Relaxed point defects in WMo3 (Fm-3m)

Each is one defect in a periodic cell, named by the atoms that it adds and removes. Nearby atoms may have rearranged, and its site needn't be the most stable one. Unless it was free, the lattice is the bulk crystal's, which may come from another functional.

Ru in place of one W atom (Mo48RuW15), relaxed in r2SCAN:
64
Lattice="-6.3106 6.3106 -6.3106 6.3106 6.3106 -6.3106 6.3106 -6.3106 -6.3106" pbc="T T T"
Mo 4.733 4.733 -14.199
W 3.152 3.152 -12.621
Mo 6.311 3.155 -12.621
Mo 3.155 6.311 -12.621
Mo 1.587 1.587 -11.034
Mo 4.733 1.577 -11.044
Mo 7.888 1.577 -11.044
Mo 1.577 4.733 -11.044
Mo 4.733 4.733 -11.044
Mo 1.577 7.888 -11.044
Mo 0 0 -9.496
W 3.152 0 -9.469
Mo 6.311 0 -9.466
W 9.469 0 -9.469
W 0 3.152 -9.469
Mo 3.155 3.155 -9.466
W 6.311 3.159 -9.463
Mo 0 6.311 -9.466
W 3.159 6.311 -9.463
W 0 9.469 -9.469
Mo 1.577 -1.577 -7.888
Mo 4.733 -1.578 -7.888
Mo 7.888 -1.578 -7.888
Mo -1.577 1.577 -7.888
Mo 1.577 1.577 -7.888
Mo 4.733 1.578 -7.888
Mo 7.888 1.578 -7.888
Mo -1.578 4.733 -7.888
Mo 1.578 4.733 -7.888
Mo 4.724 4.724 -7.897
Mo -1.578 7.888 -7.888
Mo 1.578 7.888 -7.888
W 3.159 -3.159 -6.311
Mo 6.311 -3.186 -6.311
W 0 0 -6.311
Mo 3.155 0 -6.311
W 6.311 0 -6.311
W -3.159 3.159 -6.311
Mo 0 3.155 -6.311
W 3.159 3.159 -6.311
Mo 6.311 3.186 -6.311
Mo -3.186 6.311 -6.311
W 0 6.311 -6.311
Mo 3.186 6.311 -6.311
Mo 4.724 -4.724 -4.724
Mo 1.577 -1.577 -4.733
Mo 4.733 -1.578 -4.733
Mo -1.577 1.577 -4.733
Mo 1.577 1.577 -4.733
Mo 4.733 1.578 -4.733
Mo -4.724 4.724 -4.724
Mo -1.578 4.733 -4.733
Mo 1.578 4.733 -4.733
Mo 4.724 4.724 -4.724
Mo 3.155 -3.155 -3.155
W 3.152 0 -3.152
Mo -3.155 3.155 -3.155
W 0 3.152 -3.152
Mo 3.155 3.155 -3.155
Mo 0 0 -3.125
Mo 1.587 -1.587 -1.587
Mo -1.587 1.587 -1.587
Mo 1.587 1.587 -1.587
Ru 0 0 0
